Relaxed structures: amorphous SiO2/HfO2 with an oxide layer of 75% W and 25% La

Each slab has the added oxide between SiO2 below and HfO2 above. Learned potentials melted, quenched and relaxed it. DFT then relaxed only its middle, for up to 12 steps.

A slab (Hf24La2O117Si24W6), relaxed in r2SCAN:
173
Lattice="10.5 0 0 0 10.5 0 0 0 30" pbc="T T F"
O 6.88 1.986 5.035
O 9.453 3.037 5.024
O 0.9 5.006 5.128
O 8.8 5.603 5.249
O 7.811 8.13 5.27
O 8.746 0.333 5.408
O 3.539 5.602 5.426
O 6.226 5.941 5.528
Si 8.409 1.913 5.611
Si 9.922 4.499 5.645
O 1.839 7.519 5.639
O 4.389 0.881 5.687
O 4.967 3.49 5.734
Si 2.026 5.938 5.892
Si 7.684 6.596 5.871
O 2.057 10.131 5.939
Si 5.539 1.998 5.958
Si 4.941 5.082 6.045
O 10.185 8.838 5.957
Si 8.664 9.329 6.018
Si 1.22 8.806 6.381
Si 3.386 0.126 6.729
O 8.416 2.32 7.182
O 10.035 4.465 7.274
O 3.985 9.291 7.415
O 5.978 1.661 7.503
O 1.813 5.718 7.493
O 7.998 6.759 7.486
O 8.048 9.364 7.538
O 4.933 5.23 7.648
O 3.024 1.074 7.972
O 1.264 8.725 8.003
O 1.68 3.224 8.071
Si 0.859 4.606 8.188
O 5.887 7.891 8.197
Si 7.259 2.281 8.297
Si 7.469 8.053 8.338
Si 4.512 8.521 8.716
Si 2.801 2.384 8.854
O 6.762 3.714 8.871
Si 5.272 4.353 8.952
O 4.177 3.179 9.082
O 3.572 7.295 9.238
O 10.102 10.406 9.187
Si 0.716 9.241 9.408
O 7.857 1.413 9.506
O 0.496 4.902 9.736
O 7.785 8.179 9.914
O 4.816 9.438 10.024
Si 9.154 0.76 10.202
O 5.16 5.352 10.212
O 0.099 7.987 10.226
O 2.229 2.048 10.309
O 1.907 9.819 10.345
Si 3.937 6.367 10.532
O 10.095 1.882 10.883
O 2.685 5.489 11.01
Si 1.151 5.046 11.223
O 8.578 10.285 11.343
Si 1.097 2.116 11.446
Si 7.866 8.834 11.413
Si 4.831 8.938 11.587
O 4.406 7.374 11.696
Si 10.492 7.72 11.829
O 1.098 3.633 12.032
Si 2.054 9.926 11.969
O 0.384 6.171 12.098
O 6.387 9.02 12.064
O 8.932 7.921 12.256
O 3.636 9.782 12.326
O 1.517 0.899 12.464
O 1.059 8.748 12.551
O 4.403 8.285 14.526
O 7.962 9.214 14.692
O 0.277 1.489 15.212
O 5.821 4.3 15.186
O 2.828 2.805 15.32
O 5.838 0.374 15.411
O 1.742 7.367 15.541
O 2.556 10.2 15.494
O 7.537 6.714 15.551
W 1.93 1.348 15.824
W 7.219 4.999 15.994
W 3.529 8.208 15.968
O 8.585 3.857 16.077
W 8.306 8.573 16.215
O 4.021 6.625 16.608
O 9.719 7.149 16.58
O 9.461 9.813 16.792
La 4.042 4.1 16.992
W 5.516 0.394 17.076
W 0.915 7.04 17.148
O 4.245 1.639 17.23
La 9.373 1.711 17.168
O 4.422 9.31 17.172
O 6.963 9.008 17.385
O 1.43 1.645 17.54
O 1.617 5.39 17.48
O 7.008 1.466 17.579
O 6.513 5.112 17.619
O 1.788 8.563 17.663
O 0.365 6.988 19.137
O 2.99 3.586 19.195
O 5.653 0.031 19.29
O 8.222 3.431 19.284
O 8.172 7.004 19.286
O 2.926 0.028 19.43
O 8.186 0.048 19.417
O 0.446 3.456 19.41
O 5.662 3.491 19.4
O 0.422 0.068 19.455
O 2.838 6.994 19.528
O 5.694 7.007 19.489
Hf 7.007 8.732 19.647
Hf 1.745 1.744 19.7
Hf 7.002 1.783 19.739
Hf 1.761 5.218 19.714
Hf 6.968 5.279 19.701
Hf 1.819 8.853 19.752
Hf 9.568 7.008 20.838
Hf 4.358 0.026 20.907
Hf 9.567 0.009 20.93
Hf 4.344 3.513 20.918
Hf 9.581 3.494 20.899
Hf 4.318 7.008 20.937
O 3.215 1.821 21.121
O 8.468 5.254 21.099
O 8.459 8.72 21.112
O 8.462 1.782 21.198
O 3.205 5.194 21.172
O 3.252 8.793 21.211
O 0.484 5.323 21.302
O 0.482 8.686 21.311
O 5.771 8.84 21.321
O 5.737 1.729 21.361
O 0.503 1.771 21.368
O 5.748 5.23 21.364
O 4.602 0.014 23.035
O 9.851 0.011 23.031
O 4.601 3.511 23.036
O 9.85 3.506 23.027
O 4.601 7.011 23.034
O 9.849 7.01 23.027
O 1.882 0.01 23.226
O 7.131 0.016 23.23
O 1.881 3.513 23.223
O 7.13 3.513 23.229
O 1.88 7.011 23.227
O 7.13 7.014 23.235
Hf 0.766 1.76 23.508
Hf 6.016 1.764 23.518
Hf 0.768 5.259 23.509
Hf 6.018 5.263 23.519
Hf 0.768 8.761 23.511
Hf 6.019 8.765 23.517
Hf 3.354 0.011 24.618
Hf 8.605 0.013 24.618
Hf 3.352 3.511 24.618
Hf 8.606 3.511 24.616
Hf 3.354 7.01 24.619
Hf 8.608 7.011 24.619
O 2.209 1.763 25.034
O 4.651 1.761 24.995
O 7.46 1.764 25.043
O 9.903 1.762 24.988
O 2.209 5.261 25.04
O 4.652 5.262 24.994
O 7.462 5.262 25.045
O 9.904 5.259 24.984
O 2.209 8.762 25.041
O 4.652 8.761 24.991
O 7.462 8.767 25.045
O 9.904 8.756 24.987

A slab (Hf24La2O117Si24W6), relaxed in r2SCAN:
173
Lattice="10.5 0 0 0 10.5 0 0 0 31" pbc="T T F"
O 8.882 0.385 5.266
O 0.942 1.291 5.359
O 3.593 0.827 5.493
O 0.524 9.231 5.488
O 6.196 0.616 5.578
O 0.556 6.672 5.72
Si 10.387 0.167 5.846
O 2.601 3.229 6.001
Si 7.65 1.052 6.112
Si 2.325 1.642 6.102
O 7.774 2.646 6.059
O 9.667 4.363 6.217
O 2.803 8.039 6.225
Si 1.197 8.036 6.341
O 5.389 7.23 6.408
Si 4.857 0.524 6.476
O 7.023 5.058 6.482
Si 8.195 3.984 6.838
O 4.294 5.002 6.813
Si 0.125 5.529 6.786
Si 5.708 5.776 7.069
Si 4.173 8.086 7.085
Si 2.924 4.26 7.216
O 4.696 9.592 7.178
O 1.544 5.079 7.447
O 10.269 0.291 7.456
O 7.701 0.554 7.663
O 2.305 1.253 7.705
O 4.858 1.587 7.734
O 9.619 6.216 7.88
O 0.794 8.129 7.938
O 8.339 3.732 8.434
O 8.791 8.791 8.36
Si 8.999 10.402 8.366
Si 3.509 1.893 8.612
O 3.242 3.494 8.621
O 3.883 7.493 8.579
Si 9.894 7.629 8.617
O 5.988 5.991 8.657
Si 4.977 6.848 9.582
O 9.116 0.467 9.883
O 5.82 8.113 10.047
O 3.836 1.526 10.119
Si 8.598 3.679 10.07
O 9.722 7.378 10.179
O 1.722 6.896 10.547
O 7.592 2.484 10.587
O 10.103 3.2 10.61
O 8.346 5.163 10.774
O 4.431 5.973 10.819
Si 7.956 0.928 10.948
O 6.846 10.254 10.876
O 2.619 9.699 11.184
Si 8.85 6.637 11.309
Si 6.477 8.748 11.341
Si 3.629 2.243 11.558
O 2.08 2.705 11.556
O 7.682 7.697 11.766
Si 0.507 2.624 11.864
O 4.492 3.572 11.931
Si 4.192 5.151 12.202
W 1.441 6.615 12.182
O 0.322 1.049 12.282
O 10.065 6.465 12.447
O 5.256 8.925 12.434
O 8.34 0.884 12.515
O 4.122 0.993 12.495
O 2.538 5.189 12.506
W 3.538 9.713 12.609
O 2.319 7.901 12.992
O 0.112 3.505 13.186
Si 9.681 0.599 13.354
O 4.854 5.944 13.425
O 9.668 9.554 13.868
O 2.661 10.119 14.126
O 6.598 2.488 14.283
O 7.862 7.39 14.604
O 9.825 1.506 14.674
Si 10.347 3.044 14.745
O 3.739 2.222 14.898
O 4.496 8.294 15.009
W 8.803 8.639 15.292
W 4.684 6.464 15.36
O 9.237 3.97 15.457
O 5.174 4.487 15.481
W 5.572 2.711 15.607
O 1.265 3.105 15.552
O 3.083 6.117 15.877
Hf 3.849 10.122 15.87
Si 2.595 2.321 16.051
O 5.384 0.779 16.221
O 7.705 9.613 16.226
O 9.999 7.94 16.464
O 2.312 0.82 16.656
O 5.66 6.73 16.828
O 6.728 2.98 17.063
O 8.111 5.825 17.172
O 3.371 2.971 17.311
W 8.805 3.897 17.351
O 9.444 2.325 17.581
O 3.88 9.389 17.652
O 10.306 4.836 17.923
Hf 9.465 6.805 18.115
La 2.417 4.786 18.438
La 6.313 9.914 18.424
O 3.824 6.498 18.509
Hf 2.741 1.178 18.915
O 7.761 7.878 18.858
O 7.814 4.146 18.993
Hf 5.841 6.439 19.016
O 4.717 1.351 19.147
O 1.209 6.924 19.076
O 7.442 1.212 19.175
O 1.477 2.672 19.223
Hf 3.099 8.188 19.154
O 1.782 9.896 19.213
Hf 6.114 2.823 19.253
O 5.162 4.559 19.25
O 5.099 8.223 19.68
O 9.384 6.332 20.141
O 9.451 9.798 20.128
O 9.384 2.806 20.502
Hf 8.514 0.981 20.865
Hf 8.463 4.571 20.926
O 2.318 4.734 20.914
Hf 8.388 8.159 20.878
O 2.495 1.114 20.992
O 6.912 6.311 20.967
Hf 0.844 2.858 21.139
Hf 0.883 6.398 21.102
O 2.459 8.103 21.082
Hf 0.894 9.821 21.076
O 6.821 2.975 21.16
O 7.085 9.8 21.213
O 0.001 1.017 21.671
O 10.393 4.681 21.678
O 10.366 8.098 21.668
O 4.38 6.372 22.35
O 4.355 2.875 22.351
O 4.388 9.87 22.367
O 7.811 1.16 22.819
O 7.789 4.645 22.837
O 7.789 7.996 22.837
Hf 3.414 1.117 22.893
O 1.906 2.885 22.928
Hf 3.382 4.632 22.852
O 1.911 6.387 22.941
O 1.91 9.848 22.936
Hf 3.437 8.122 22.952
Hf 6.303 2.867 23.196
Hf 6.303 6.37 23.195
Hf 6.303 9.868 23.198
O 5.413 1.117 23.821
O 5.415 4.618 23.813
O 5.412 8.117 23.822
O 9.888 2.858 23.852
O 9.887 6.363 23.855
O 9.887 9.861 23.863
Hf 8.825 1.115 24.568
Hf 8.827 4.616 24.555
Hf 8.825 8.116 24.564
O 2.466 1.114 24.741
O 2.467 4.617 24.74
Hf 1.139 2.863 24.788
Hf 1.14 6.364 24.79
O 2.47 8.116 24.752
Hf 1.14 9.861 24.794
O 7.611 2.865 24.915
O 7.609 6.36 24.91
O 7.609 9.862 24.921
O 0.1 1.116 25.637
O 0.1 4.611 25.628
O 0.099 8.11 25.635

A slab (Hf24La2O117Si24W6), relaxed in r2SCAN:
173
Lattice="10.5 0 0 0 10.5 0 0 0 31" pbc="T T F"
O 8.595 2.858 5.497
O 0.786 3.398 5.673
O 10.207 0.818 5.761
O 5.875 2.416 5.818
O 2.65 5.409 5.835
O 3.262 2.797 5.971
O 3.583 8.041 6.045
O 1.741 9.798 6.037
Si 10.053 2.413 6.099
O 4.184 0.282 6.257
Si 7.246 3.088 6.398
Si 2.167 3.931 6.376
Si 4.482 1.883 6.502
O 9.866 8.601 6.455
O 5.073 6.066 6.609
Si 3.532 6.531 6.649
O 7.477 7.368 6.646
Si 3.209 9.513 6.632
Si 0.245 10.005 6.571
O 7.181 4.684 6.68
Si 6.567 6.095 7.183
Si 8.673 8.107 7.479
O 10.048 2.59 7.709
O 7.49 2.323 7.807
O 2.063 4.099 8.01
O 4.572 2.184 8.091
O 2.935 6.519 8.169
O 3.147 9.309 8.235
O 0.291 10.341 8.161
O 8.343 9.506 8.274
Si 8.811 2.454 8.729
O 8.938 7.068 8.748
O 6.499 6.269 8.804
Si 2.335 5.307 9.081
Si 9.527 10.202 9.171
O 5.041 0.009 9.449
Si 4.928 1.607 9.576
O 9.012 1.146 9.666
O 8.667 3.728 9.678
Si 7.662 6.881 9.746
Si 3.877 9.407 9.669
O 0.943 5.805 9.823
O 3.256 4.83 10.332
O 10.21 9.274 10.261
O 6.266 2.054 10.419
O 7.246 8.217 10.531
O 4.716 8.251 10.461
O 3.668 1.916 10.551
O 2.676 9.725 10.692
O 7.905 5.882 10.946
Si 8.459 4.402 11.115
Si 0.392 5.885 11.367
Si 5.976 8.463 11.504
O 9.925 4.628 11.754
O 10.179 7.258 11.825
Si 10.188 8.889 11.811
Si 2.964 4.817 11.948
Si 6.534 2.321 12.023
O 7.343 3.732 12.048
Si 3.596 1.99 12.175
O 1.664 5.693 12.327
Si 2.536 9.649 12.304
O 6.255 9.845 12.305
O 8.902 9.629 12.356
O 2.713 3.311 12.499
O 0.98 9.421 12.627
O 5.082 2.329 12.722
O 4.125 5.607 12.698
O 3.025 0.62 12.829
O 5.761 7.42 12.76
O 3.352 8.384 12.903
O 7.519 1.5 13.033
Si 4.264 7.1 13.35
W 7.614 9.907 13.755
O 8.015 8.27 14.313
O 8.939 0.461 14.597
O 8.89 3.73 14.67
O 3.99 6.886 14.919
W 8.088 2.187 14.975
O 6.398 10.382 15.01
O 6.416 2.625 15.292
La 8.087 6.144 15.253
O 3.361 1.959 15.609
O 1.313 7.909 16.056
O 2.264 4.633 16.26
O 6.475 7.51 16.325
Hf 2.823 6.576 16.512
O 0.627 2.043 16.619
W 2.222 2.828 16.607
O 8.531 1.79 16.706
La 5.35 0.956 16.857
O 7.099 5.101 17.007
O 9.558 6.743 16.999
O 4.236 9.228 16.962
O 9.424 9.352 17.118
W 0.176 8.043 17.505
W 5.489 8.157 17.617
Hf 9.885 0.695 17.834
O 4.336 6.683 17.797
O 6.669 9.666 17.868
O 1.132 9.864 18.022
O 6.372 2.647 18.085
O 2.83 2.506 18.225
O 1.642 6.801 18.207
W 7.003 4.208 18.539
O 8.544 0.602 19.329
O 8.615 4.135 19.266
O 10.459 8.106 19.507
O 5.525 0.855 19.621
O 0.412 1.326 19.581
O 5.799 4.921 19.626
O 5.798 8.127 19.577
O 3.077 4.575 19.794
Hf 6.868 9.974 19.886
O 0.61 4.515 19.978
Hf 1.634 9.814 19.968
Hf 1.894 2.854 20.23
Hf 1.885 6.184 20.172
O 2.884 8.309 20.26
O 2.85 0.785 20.398
Hf 9.557 1.074 21.227
Hf 9.504 4.433 21.23
O 8.573 6.231 21.159
Hf 4.592 1.267 21.341
Hf 4.575 4.581 21.286
Hf 4.629 7.838 21.329
O 8.359 9.596 21.311
O 8.533 2.693 21.43
Hf 9.536 7.895 21.353
O 3.311 2.905 21.609
O 3.344 6.256 21.58
O 5.769 2.859 21.746
O 0.606 6.476 21.746
O 0.509 9.811 21.655
O 5.547 9.788 21.691
O 0.553 2.675 21.775
O 5.795 6.304 21.813
O 4.619 1.043 23.409
O 9.869 1.049 23.403
O 4.615 4.547 23.407
O 9.864 4.548 23.404
O 4.617 8.047 23.41
O 9.867 8.04 23.407
O 1.895 1.042 23.605
O 7.146 1.043 23.596
O 1.892 4.543 23.61
O 7.142 4.543 23.597
O 1.894 8.037 23.608
O 7.144 8.044 23.598
Hf 0.78 2.792 23.891
Hf 6.029 2.792 23.888
Hf 0.778 6.29 23.897
Hf 6.028 6.293 23.887
Hf 0.781 9.79 23.89
Hf 6.028 9.793 23.891
Hf 3.365 1.04 24.995
Hf 8.616 1.043 24.986
Hf 3.366 4.541 24.996
Hf 8.612 4.542 24.988
Hf 3.366 8.039 24.997
Hf 8.613 8.042 24.989
O 2.217 2.791 25.421
O 4.659 2.792 25.361
O 7.465 2.793 25.414
O 9.907 2.795 25.36
O 2.219 6.29 25.427
O 4.662 6.293 25.363
O 7.466 6.293 25.413
O 9.907 6.292 25.368
O 2.217 9.789 25.42
O 4.659 9.795 25.366
O 7.467 9.793 25.415
O 9.907 9.796 25.357

A slab (Hf24La2O117Si24W6), relaxed in r2SCAN:
173
Lattice="10.5 0 0 0 10.5 0 0 0 30" pbc="T T F"
O 8.186 3.61 5.033
O 2.804 2.815 5.052
O 5.684 2.677 5.199
O 4.209 0.537 5.262
O 9.304 6.249 5.289
O 7.726 0.898 5.417
O 0.268 4.088 5.373
O 0.856 7.983 5.474
Si 4.201 2.12 5.625
Si 7.235 2.443 5.707
Si 9.264 4.665 5.706
O 8.827 8.846 5.716
O 6.186 9.282 5.695
O 3.549 8.567 5.782
Si 1.425 3.113 5.943
Si 9.853 7.605 6.026
Si 4.667 9.713 6.083
Si 7.643 9.903 6.108
O 0.707 1.694 6.337
Si 2.077 8.446 6.458
O 1.689 9.894 7.062
O 4.124 2.274 7.23
O 7.365 2.613 7.33
O 1.978 3.761 7.329
O 8.797 4.752 7.261
Si 0.971 0.713 7.62
O 2.145 7.383 7.691
O 10.065 7.369 7.652
O 4.688 10.034 7.672
O 7.71 10.076 7.719
Si 2.926 2.761 8.197
Si 7.881 3.848 8.247
O 10.11 0.345 8.383
O 6.486 4.836 8.463
O 5.075 7.32 8.538
O 1.993 1.491 8.627
Si 0.854 7.152 8.655
Si 4.873 8.942 8.932
Si 8.694 10.373 8.947
Si 5.83 6.049 9.299
O 3.697 3.423 9.398
O 1.007 5.735 9.418
O 8.558 3.821 9.676
O 0.793 8.271 9.845
O 8.728 8.955 9.762
O 8.164 1.033 9.897
O 6.174 9.289 9.852
O 3.665 9.135 9.984
O 7.025 6.817 10.117
Si 7.38 8.37 10.404
O 4.849 5.439 10.52
Si 3.885 4.114 10.815
Si 1.146 5.417 11.022
Si 8.801 4.113 11.293
O 2.416 4.48 11.342
Si 8.104 1.315 11.506
O 10.251 4.815 11.489
Si 0.953 8.252 11.468
Si 3.639 9.406 11.606
O 6.513 1.416 11.728
O 8.982 2.609 11.824
O 1.52 6.771 11.833
O 4.103 0.435 11.927
O 4.564 3.115 11.861
O 7.649 4.912 12.044
O 7.515 8.368 12.028
O 2.041 9.33 11.988
O 8.83 0.091 12.227
O 10.111 8.395 12.316
Si 5.069 1.653 12.38
O 4.377 8.268 12.485
La 6.115 6.37 12.88
Si 8.776 9.123 12.853
O 5.185 1.723 13.996
O 7.862 1.8 13.959
O 4.392 5.374 14.282
O 8.486 8.98 14.381
La 3.296 7.823 14.741
O 5.927 7.557 14.903
W 6.697 1.763 15.176
O 0.938 7.265 15.284
O 6.587 0.065 15.691
O 6.015 3.582 15.698
O 2.602 9.724 15.863
Hf 7.182 8.594 15.966
W 4.411 4.935 16.076
O 3.189 3.793 16.331
O 8.35 5.059 16.424
O 8.024 2.382 16.484
O 3.65 6.474 16.583
O 8.864 7.604 16.67
W 0.117 7.243 16.846
W 7.347 3.941 17.227
O 3.86 1.212 17.261
W 2.475 0.237 17.36
O 1.128 1.406 17.623
O 5.735 5.038 17.597
O 0.578 5.706 17.627
O 0.794 8.686 17.673
O 6.315 8.77 17.692
O 6.259 2.136 18.143
O 7.708 4.161 19.02
O 2.523 10.023 19.081
O 2.134 3.627 19.427
O 4.912 0.14 19.538
O 10.12 3.584 19.495
O 7.322 6.994 19.499
O 2.07 7.05 19.546
O 7.326 0.139 19.603
O 10.316 0.073 19.645
Hf 0.797 1.98 19.647
O 4.82 7.061 19.569
O 10.052 7.123 19.563
Hf 6.196 8.714 19.65
Hf 0.926 5.332 19.742
W 6.029 1.614 19.793
Hf 6.047 5.419 19.816
Hf 0.856 8.715 19.842
O 5.119 3.45 19.855
Hf 8.816 0.048 21.017
O 2.313 1.662 20.978
O 7.45 2.097 20.954
Hf 3.449 3.544 21.012
Hf 8.764 3.688 21.011
Hf 3.442 7.059 21.041
Hf 8.67 7.057 21.026
Hf 3.503 10.462 21.056
O 7.623 8.818 21.189
O 2.324 5.277 21.283
O 7.511 5.27 21.307
O 2.267 8.86 21.328
O 10.019 1.881 21.448
O 10.108 5.318 21.438
O 4.841 8.838 21.445
O 4.835 1.684 21.489
O 4.8 5.351 21.483
O 10.074 8.826 21.503
O 3.678 0.072 23.148
O 8.929 0.066 23.148
O 3.674 3.561 23.144
O 8.925 3.569 23.147
O 3.68 7.067 23.143
O 8.928 7.066 23.149
O 0.955 0.066 23.346
O 6.207 0.067 23.339
O 0.953 3.567 23.344
O 6.203 3.564 23.341
O 0.955 7.065 23.337
O 6.205 7.067 23.345
Hf 5.088 1.815 23.631
Hf 10.341 1.815 23.632
Hf 5.092 5.315 23.627
Hf 10.339 5.316 23.632
Hf 5.093 8.817 23.629
Hf 10.341 8.815 23.632
Hf 2.427 0.065 24.733
Hf 7.676 0.066 24.731
Hf 2.426 3.564 24.731
Hf 7.674 3.565 24.732
Hf 2.427 7.064 24.727
Hf 7.678 7.065 24.735
O 3.72 1.817 25.107
O 8.968 1.818 25.102
O 3.721 5.315 25.097
O 8.97 5.317 25.107
O 3.721 8.817 25.099
O 8.971 8.816 25.105
O 1.278 1.816 25.159
O 6.527 1.815 25.158
O 1.28 5.318 25.157
O 6.529 5.315 25.156
O 1.28 8.813 25.158
O 6.53 8.819 25.159

A slab (Hf24La2O117Si24W6), relaxed in r2SCAN:
173
Lattice="10.5 0 0 0 10.5 0 0 0 30" pbc="T T F"
O 7.322 1.73 5.03
O 6.641 9.567 5.11
O 9.236 10.458 5.139
O 7.77 4.581 5.348
O 7.495 7.1 5.296
O 0.609 8.67 5.255
O 1.306 0.767 5.499
Si 7.697 0.242 5.582
O 10.034 6.24 5.562
O 4.83 7.526 5.698
O 2.22 6.694 5.756
Si 6.352 8.117 5.842
Si 0.179 10.134 5.793
Si 7.357 3.101 5.937
Si 8.454 5.959 5.938
O 3.028 2.708 5.969
O 4.219 4.967 6.058
Si 0.727 7.261 6.056
Si 3.73 6.478 6.322
O 5.844 3.1 6.554
Si 1.938 1.7 6.671
Si 4.263 3.494 6.725
O 8.655 2.882 6.865
O 7.672 0.173 7.217
O 6.643 8.289 7.425
O 0.143 10.117 7.424
O 0.671 2.4 7.472
O 8.443 6.073 7.571
O 0.541 7.594 7.656
O 2.887 0.908 7.757
O 3.634 6.554 7.92
Si 9.725 2.888 8.053
Si 7.491 9.409 8.226
O 3.903 3.24 8.317
Si 0.024 8.908 8.504
O 10.012 4.357 8.687
O 8.894 8.793 8.726
Si 3.461 1.84 9.011
Si 9.019 5.583 8.976
O 9.192 1.905 9.224
Si 3.699 6.651 9.521
O 6.61 9.755 9.494
O 4.751 1.142 9.644
O 7.722 5.227 9.877
O 10.03 6.483 9.875
O 0.729 9.171 9.906
O 4.443 5.314 10.041
O 2.199 6.785 10.128
O 2.433 2.239 10.232
O 4.505 7.885 10.258
Si 5.936 0.376 10.407
Si 0.87 6.115 10.709
O 7.113 1.37 10.83
Si 8.69 1.78 10.772
O 1.196 4.551 10.889
Si 2.13 3.332 11.412
O 8.689 3.303 11.355
Si 7.726 4.58 11.372
O 9.657 0.78 11.57
Si 4.726 4.933 11.593
O 5.22 9.997 11.57
O 6.192 4.284 11.787
O 3.534 3.912 12.02
W 4.774 8.259 12.11
La 0.464 9.544 12.1
O 0.442 6.782 12.17
O 8.411 5.68 12.348
O 4.682 6.365 12.377
O 1.246 2.646 12.586
O 3.226 8.652 12.744
Si 9.583 6.48 13.075
O 6.338 8.323 13.211
O 9.064 8.027 13.321
O 5.98 1.133 13.462
O 8.861 2.288 13.793
W 0.047 2.091 13.959
O 0.431 0.364 14.165
Si 7.636 8.245 14.229
O 10.109 5.561 14.306
O 3.819 2.345 14.794
W 5.142 1.1 14.934
O 7.823 9.656 15.043
O 7.608 6.953 15.138
O 4.408 9.919 15.124
O 0.387 3.065 15.405
O 5.467 4.201 15.565
O 2.307 4.534 15.752
O 4.706 7.307 15.795
W 0.523 5.236 15.902
O 6.362 1.121 16.247
O 1.069 6.813 16.197
W 3.923 3.773 16.3
Si 4.618 8.792 16.339
La 6.354 6.207 16.856
W 7.773 10.156 16.91
O 6.127 9.046 17.01
O 8.795 1.127 17.218
O 9.867 5.02 17.231
O 3.985 2.28 17.339
O 8.949 8.856 17.284
O 3.521 9.03 17.483
O 4.145 5.02 17.581
O 7.505 10.248 18.863
O 7.893 6.78 18.963
O 7.961 3.492 19.056
O 10.45 3.307 19.208
O 5.253 6.904 19.158
Hf 9.111 1.746 19.253
O 2.717 3.522 19.308
O 2.717 6.828 19.271
O 10.4 6.939 19.261
O 10.198 10.394 19.272
O 4.806 10.482 19.344
Hf 4.023 1.885 19.417
O 5.268 3.502 19.364
Hf 9.221 5.131 19.405
Hf 3.919 8.521 19.358
Hf 9.116 8.561 19.379
Hf 3.858 5.183 19.678
O 2.358 1.406 20.492
O 2.335 8.908 20.547
O 7.68 1.566 20.709
Hf 1.275 3.384 20.719
Hf 6.677 3.417 20.735
Hf 1.288 6.934 20.711
Hf 6.601 6.89 20.704
Hf 6.383 10.384 20.661
O 7.681 8.662 20.822
Hf 1.016 10.428 20.791
O 7.76 5.183 20.929
O 10.411 5.122 21.104
O 2.389 5.176 21.118
O 5.157 8.625 21.141
O 5.182 1.709 21.183
O 10.37 1.699 21.192
O 5.209 5.243 21.222
O 10.37 8.629 21.193
O 1.06 3.414 22.849
O 6.308 3.419 22.842
O 1.061 6.92 22.848
O 6.309 6.916 22.84
O 6.31 10.417 22.842
O 1.061 10.416 22.852
O 3.779 3.417 23.034
O 9.034 3.419 23.042
O 3.783 6.918 23.042
O 9.032 6.92 23.036
O 3.782 10.42 23.035
O 9.035 10.417 23.042
Hf 4.899 1.669 23.321
Hf 10.15 1.668 23.334
Hf 4.896 5.167 23.323
Hf 10.146 5.171 23.327
Hf 4.899 8.669 23.321
Hf 10.151 8.668 23.332
Hf 2.312 3.416 24.431
Hf 7.56 3.417 24.428
Hf 2.312 6.917 24.432
Hf 7.559 6.917 24.427
Hf 2.317 10.417 24.433
Hf 7.562 10.416 24.428
O 1.018 1.669 24.809
O 6.266 1.67 24.795
O 1.015 5.172 24.8
O 6.262 5.168 24.799
O 1.02 8.667 24.807
O 6.267 8.669 24.796
O 3.462 1.668 24.851
O 8.707 1.667 24.855
O 3.457 5.164 24.852
O 8.705 5.17 24.851
O 3.463 8.671 24.851
O 8.709 8.665 24.855
